Relaxed structures: Ta5Cu4Ge4

One point defect at a time was put into Ta5Cu4Ge4: Ta-on-Cu antisite; N interstitial. The perfect cell has 26 atoms. Its lattice was held, and the atoms relaxed.

Ta5Cu4Ge4 (P-1), relaxed in r2SCAN:
{"group": "P-1", "cell": {"a": 3.666, "b": 7.476, "c": 7.476, "alpha": 86.55, "beta": 75.81, "gamma": 75.81}, "sites": [["Cu", "2i", 0.1015, 0.3183, 0.4787], ["Cu", "2i", 0.4197, 0.4787, 0.6818], ["Ge", "2i", 0.0613, 0.6862, 0.1915], ["Ge", "2i", 0.2526, 0.8085, 0.6862], ["Ta", "1a", 0, 0, 0], ["Ta", "2i", 0.3053, 0.3217, 0.0675], ["Ta", "2i", 0.3727, 0.9325, 0.3218]]}

A neutral Ta-on-Cu antisite in Ta5Cu4Ge4 (P-1), 26-atom cell, relaxed in r2SCAN:
26
Lattice="0 0 7.3318 -5.1247 -5.1247 -1.833 5.1247 -5.1247 -1.833" pbc="T T T"
Ta 1.282 -8.204 -1.834
Cu -0.881 -6.241 -1.832
Ge 2.637 -5.818 -1.84
Ta -5.071 -5.095 -1.801
Ge -0.654 -7.695 0.014
Ta -3.088 -6.382 0
Cu 1.05 -6.015 0.025
Ta 3.053 -3.823 -0.043
Cu -1.067 -4.272 0.076
Ge 0.643 -2.505 0.075
Ta 1.294 -8.227 1.837
Cu -0.864 -6.19 1.833
Ge 2.559 -5.755 1.836
Ta -5.108 -5.116 1.811
Ge -2.564 -4.462 1.835
Cu 0.804 -4.131 1.819
Ta -1.282 -1.977 1.873
Ge -0.641 -7.681 3.648
Cu 1.052 -6.004 3.64
Cu -1.056 -4.284 3.593
Ge 0.677 -2.528 3.588
Ta -3.147 -6.386 3.67
Ta 3.082 -3.847 3.695
Ge -2.464 -4.44 5.5
Ta 0.715 -4.15 5.507
Ta -1.211 -2.016 5.465

A neutral Ta-on-Cu antisite in Ta5Cu4Ge4 (P-1), 26-atom cell, relaxed in PBEsol (doubtful: it relaxed to a cell whose proportions differ from the given one's by over 8%):
26
Lattice="0 0 7.2993 -5.1027 -5.1027 -1.8248 5.1027 -5.1027 -1.8248" pbc="T T T"
Ta 1.274 -8.168 -1.825
Cu -0.882 -6.216 -1.824
Ge 2.631 -5.797 -1.833
Ta -5.049 -5.074 -1.793
Ge -0.655 -7.664 0.015
Ta -3.074 -6.349 0
Cu 1.049 -5.992 0.023
Ta 3.041 -3.812 -0.042
Cu -1.066 -4.248 0.074
Ge 0.645 -2.493 0.072
Ta 1.285 -8.19 1.829
Cu -0.858 -6.16 1.824
Ge 2.551 -5.733 1.83
Ta -5.088 -5.093 1.803
Ge -2.558 -4.441 1.828
Cu 0.802 -4.112 1.81
Ta -1.271 -1.971 1.866
Ge -0.642 -7.65 3.632
Cu 1.049 -5.978 3.626
Cu -1.052 -4.265 3.579
Ge 0.679 -2.515 3.575
Ta -3.13 -6.356 3.654
Ta 3.067 -3.831 3.679
Ta -1.204 -2.008 5.438
Ge -2.459 -4.418 5.474
Ta 0.71 -4.137 5.483

A neutral N interstitial in Ta5Cu4Ge4 (P-1), 26-atom cell, relaxed in r2SCAN:
{"group": "P-1", "cell": {"a": 7.332, "b": 7.476, "c": 7.476, "alpha": 86.55, "beta": 75.81, "gamma": 75.81}, "sites": [["Cu", "2i", 0.0399, 0.5198, 0.3174], ["Cu", "2i", 0.1986, 0.6826, 0.5193], ["Cu", "2i", 0.299, 0.3194, 0.4811], ["Cu", "2i", 0.4589, 0.4803, 0.6808], ["Ge", "2i", 0.1251, 0.1911, 0.3199], ["Ge", "2i", 0.2207, 0.3194, 0.8092], ["Ge", "2i", 0.2842, 0.6844, 0.1914], ["Ge", "2i", 0.3796, 0.8075, 0.6843], ["N", "1a", 0, 0, 0], ["Ta", "2i", 0.062, 0.0667, 0.6864], ["Ta", "2i", 0.095, 0.6856, 0.9328], ["Ta", "2i", 0.2771, 0.9999, 0.0005], ["Ta", "2i", 0.399, 0.3287, 0.071], ["Ta", "2i", 0.4361, 0.9307, 0.329]]}

A neutral N interstitial in Ta5Cu4Ge4 (P-1), 26-atom cell, relaxed in PBEsol (doubtful: it relaxed to a cell whose proportions differ from the given one's by over 8%):
{"group": "P-1", "cell": {"a": 7.299, "b": 7.443, "c": 7.443, "alpha": 86.55, "beta": 75.81, "gamma": 75.81}, "sites": [["Cu", "2i", 0.0402, 0.5194, 0.3171], ["Cu", "2i", 0.1984, 0.6832, 0.5193], ["Cu", "2i", 0.2988, 0.3198, 0.4818], ["Cu", "2i", 0.4589, 0.4808, 0.6807], ["Ge", "2i", 0.1255, 0.1899, 0.3207], ["Ge", "2i", 0.2204, 0.3203, 0.8104], ["Ge", "2i", 0.2845, 0.6845, 0.1909], ["Ge", "2i", 0.3798, 0.8084, 0.6843], ["N", "1a", 0, 0, 0], ["Ta", "2i", 0.0617, 0.0676, 0.6884], ["Ta", "2i", 0.0947, 0.6878, 0.9322], ["Ta", "2i", 0.2784, 0.0001, 0.0007], ["Ta", "2i", 0.3989, 0.3293, 0.072], ["Ta", "2i", 0.4366, 0.9295, 0.3294]]}
